Relaxed structures: Cmce Bi2TeO6(010) on F-43m AlP(100)

1 cell of Bi2TeO6(010) on 2 of AlP(100), with [001] along [001]; the film is strained by +1.9% and +1.7% in the plane and −1.5% along its normal. The learned potential PET-MAD placed the film on the substrate, for up to three pairs of terminations. DFT then relaxed up to 6 Å on each side of the interface, with the rest of the substrate held and the rest of the film rigid, and the same atoms of each slab alone.

The strained slab of Cmce Bi2TeO6(010) alone (12 Bi, 36 O and 6 Te atoms), relaxed in r2SCAN+rVV10:
54
Lattice="3.8633 3.8633 0 -3.8633 3.8633 0 0 0 38.4" pbc="T T F"
O 2.356 3.614 6.952
O 0.053 5.173 6.962
Bi 1.778 5.256 8.029
Bi -1.597 5.754 8.025
O 0.718 3.704 9.263
O -0.063 6.842 9.264
O 0.002 1.462 10.636
O -1.652 3.668 10.576
Te 0.265 3.414 11.069
Te 0.268 7.264 11.07
O 2.196 3.167 11.546
O 0.52 5.338 11.501
O -0.073 3.186 12.889
O -3.289 3.662 12.892
Bi -1.721 5.299 13.874
Bi 2.238 5.399 13.878
O 0.259 1.486 15.132
O -1.676 3.421 15.145
O 2.192 3.415 15.138
O 0.253 5.355 15.136
Bi 0.304 3.47 16.395
Bi 0.206 7.232 16.401
O 1.86 5.118 17.386
O -1.35 5.582 17.382
O 0.255 1.502 18.731
O -1.684 3.424 18.809
Te -1.677 5.355 19.197
Te 2.187 5.358 19.198
O 2.198 3.425 19.58
O 0.254 5.338 19.667
O -1.358 1.73 21.012
O -2.004 5.117 21.009
Bi 0.21 3.367 21.994
Bi 0.306 7.331 21.998
O 0.256 1.489 23.265
O -1.672 3.418 23.253
O 2.184 3.423 23.257
O 0.26 5.347 23.258
Bi 2.138 5.3 24.521
Bi -1.628 5.401 24.515
O 0.582 3.651 25.503
O -0.071 7.05 25.506
O -0.02 1.506 26.9
O -1.69 3.679 26.852
Te 0.242 3.432 27.333
Te 0.235 7.307 27.337
O 2.159 3.169 27.844
O 0.509 5.38 27.783
O -0.214 3.141 29.15
O -3.295 3.868 29.156
Bi -1.279 1.606 30.376
Bi -1.776 4.962 30.386
O 0.448 1.699 31.461
O -1.876 3.234 31.471

The interface (14 Al, 12 Bi, 36 O, 14 P and 6 Te atoms), relaxed in r2SCAN+rVV10:
82
Lattice="3.8633 3.8633 0 -3.8633 3.8633 0 0 0 57.6" pbc="T T F"
P -1.929 3.616 7.119
P 1.932 4.116 7.119
Al -1.928 5.798 7.147
Al -3.862 3.863 8.527
Al 0 3.86 8.529
P 0.017 1.929 9.919
P -0.017 5.794 9.917
Al -1.929 5.796 11.294
Al 1.932 5.794 11.269
P -1.932 3.863 12.646
P 1.932 3.863 12.646
Al 0 0 14.012
Al 0 3.863 14.012
P 0 1.932 15.378
P 0 5.795 15.378
Al -1.932 1.932 16.744
Al 1.932 1.932 16.744
P -1.932 3.863 18.11
P 1.932 3.863 18.11
Al -0.002 0.02 19.491
Al -0.005 3.87 19.466
P -0.023 5.79 20.834
P -0.019 1.97 20.859
Al 1.923 1.969 22.221
Al 1.891 5.817 22.212
P -2.036 3.893 23.55
P 1.956 3.902 23.583
Al -0.057 3.762 24.791
Bi -0.022 0.168 25.541
O -0.039 2.287 25.734
O -0.142 4.996 26.011
Bi -0.06 3.845 27.798
O -1.553 2.091 28.287
O -1.855 5.126 28.305
O 2.389 3.634 29.637
O 0.228 5.242 29.819
Te -1.7 1.71 30.103
Te -1.718 5.583 30.119
O 0.24 2.012 30.412
O -1.933 3.635 30.625
O 1.961 5.239 31.931
O -1.426 5.886 31.933
Bi 0.311 3.687 32.92
Bi 0.211 7.454 32.916
O 0.267 1.701 34.178
O -1.672 3.641 34.179
O 2.196 3.636 34.187
O 0.262 5.571 34.174
Bi -1.618 1.752 35.437
Bi -1.719 5.518 35.443
O 0.031 3.309 36.427
O -3.369 3.962 36.424
O 0.278 5.566 37.773
O 2.2 3.628 37.851
Te -3.596 3.635 38.239
Te 0.27 3.635 38.239
O -1.662 3.647 38.622
O 0.25 1.702 38.709
O 0.506 3.954 40.053
O 0.029 7.171 40.051
Bi 2.142 5.522 41.036
Bi -1.62 5.618 41.04
O 0.259 1.709 42.3
O -1.665 3.633 42.298
O 2.193 3.64 42.294
O 0.265 5.568 42.307
Bi 0.213 3.586 43.563
Bi -3.55 3.684 43.557
O -1.437 2.03 44.544
O -1.901 5.241 44.548
O 2.454 3.622 45.894
O 0.282 5.292 45.942
Te -1.656 1.691 46.374
Te -1.644 5.547 46.379
O 0.292 1.958 46.824
O -1.918 3.608 46.886
O 1.916 5.098 48.192
O -1.22 5.88 48.197
Bi 0.381 4.033 49.417
Bi -0.126 7.4 49.428
O 2.009 3.436 50.512
O 0.475 5.76 50.502
